Relaxed point defects in SiC (F-43m)

Each is one defect in a periodic cell, named by the atoms that it adds and removes. Nearby atoms may have rearranged, and its site needn't be the most stable one. Unless it was free, the lattice is the bulk crystal's, which may come from another functional.

One interstitial Na atom (C72NaSi72, charge +1), relaxed in r2SCAN:
145
Lattice="-8.7126 -6.5345 6.5345 -8.7126 -6.5345 -6.5345 8.7126 -6.5345 6.5345" pbc="T T T"
C -9.814 -7.619 -5.431
Si -8.727 -8.705 -4.337
Si -6.54 -6.516 -4.337
C -9.803 -9.8 -3.262
C -5.446 -9.804 -3.263
C -7.623 -7.62 -3.263
C -5.447 -5.436 -3.262
Si -13.055 -10.871 -2.186
Si -10.891 -8.713 -2.178
Si -6.535 -8.713 -2.179
Si -8.712 -6.534 -2.176
Si -4.359 -6.533 -2.182
C -14.142 -11.941 -1.072
C -11.98 -9.796 -1.091
C -7.623 -9.804 -1.093
C -3.266 -9.799 -1.096
C -9.803 -7.625 -1.094
C -5.447 -7.621 -1.094
C -3.273 -5.449 -1.092
Si -13.066 -13.064 0.004
Si -0.036 -13.031 0.037
Si -10.898 -10.893 -0.011
Si -6.539 -10.909 -0.02
Si -2.186 -10.881 0.001
Si -8.727 -8.719 -0.02
Si -4.343 -8.705 -0.021
Si 0.001 -8.709 0
Si -6.531 -6.517 -0.021
Si -2.172 -6.531 -0.011
Si -0.003 -4.36 0.004
Si -4.355 -4.346 -0.01
Si -2.195 -2.172 0.016
C -14.143 -14.141 1.126
C -11.983 -11.98 1.088
C -7.625 -11.995 1.074
C -3.269 -11.979 1.09
C 1.087 -11.963 1.104
C -9.815 -9.805 1.074
C -5.429 -9.818 1.051
C -1.085 -9.799 1.084
C -7.64 -7.606 1.051
C -3.255 -7.62 1.073
C 1.088 -7.628 1.097
C -5.444 -5.431 1.073
C -1.088 -5.444 1.087
C -3.272 -3.265 1.092
C 1.072 -3.284 1.127
Si -6.534 -8.712 2.032
Si -8.748 -10.928 2.14
Si -4.322 -6.497 2.14
Si -13.056 -15.254 2.197
Si -10.898 -13.079 2.174
Si -6.538 -13.089 2.16
Si -2.186 -13.067 2.188
Si -13.073 -10.889 2.178
Si -4.353 -10.895 2.174
Si -0.003 -10.88 2.187
Si -10.908 -8.719 2.162
Si -2.162 -8.705 2.162
Si 2.177 -8.711 2.187
Si 0.002 -6.533 2.179
Si 2.182 -4.373 2.198
Si -2.171 -4.346 2.176
C -5.429 -12.018 3.25
C -7.682 -9.861 3.207
C -9.838 -7.607 3.25
C -5.387 -7.563 3.208
C -9.803 -16.33 3.268
C -11.98 -14.159 3.272
C -7.623 -14.163 3.264
C -3.267 -14.164 3.269
C -9.816 -11.994 3.263
C -1.085 -11.983 3.269
C -11.982 -9.804 3.265
C -3.232 -9.818 3.25
C 1.086 -9.796 3.27
C -1.088 -7.621 3.264
C 3.269 -7.627 3.272
C 1.09 -5.453 3.274
C -3.255 -5.431 3.263
Si -8.727 -13.089 4.348
Si -10.908 -10.906 4.349
Si -2.161 -6.519 4.349
Si -8.727 -17.404 4.363
Si -10.892 -15.246 4.355
Si -6.535 -15.247 4.356
Si -4.343 -13.089 4.363
Si -6.534 -11.036 4.355
Si -2.163 -10.907 4.363
Si 2.177 -10.881 4.355
Si -8.857 -8.713 4.356
Na -6.535 -8.712 4.356
Si -4.212 -8.712 4.357
Si -0.002 -8.712 4.356
Si 4.357 -8.712 4.356
Si 2.178 -6.543 4.356
Si -6.535 -6.389 4.356
Si 0.002 -4.357 4.354
Si 4.355 -4.357 4.359
C -9.815 -18.499 5.448
C -7.624 -16.331 5.447
C -9.804 -14.163 5.442
C -5.447 -14.162 5.448
C -3.255 -11.995 5.449
C 1.089 -11.972 5.438
C -1.088 -9.804 5.447
C 3.269 -9.797 5.44
C 1.087 -7.629 5.44
C 5.444 -7.621 5.447
C 3.267 -5.454 5.439
C -1.084 -5.442 5.443
C -7.64 -12.017 5.46
C -5.388 -9.861 5.504
C -9.838 -9.819 5.461
C -7.683 -7.564 5.504
C -3.231 -7.606 5.463
Si -4.359 -15.249 6.535
Si -2.172 -13.079 6.537
Si 0.002 -10.891 6.533
Si -2.162 -8.72 6.549
Si 2.178 -8.713 6.525
Si -0.002 -6.544 6.524
Si 4.354 -6.535 6.534
Si -6.54 -17.404 6.551
Si -6.531 -13.087 6.551
Si -4.322 -10.927 6.571
Si -6.535 -8.713 6.679
C -5.447 -16.329 7.631
C -3.273 -14.16 7.62
C -5.444 -11.994 7.639
C -1.087 -11.981 7.624
C -3.255 -9.805 7.638
C 1.089 -9.797 7.614
C -1.084 -7.626 7.627
C 3.267 -7.631 7.615
Si -4.355 -13.078 8.722
Si -0.004 -13.064 8.708
Si -2.171 -10.893 8.722
Si 2.182 -10.872 8.694
Si 0.002 -8.715 8.71
Si 4.355 -8.711 8.711
C -3.272 -11.976 9.804
C 1.072 -11.942 9.785
C 3.266 -9.798 9.799
Si -2.194 -13.053 10.897
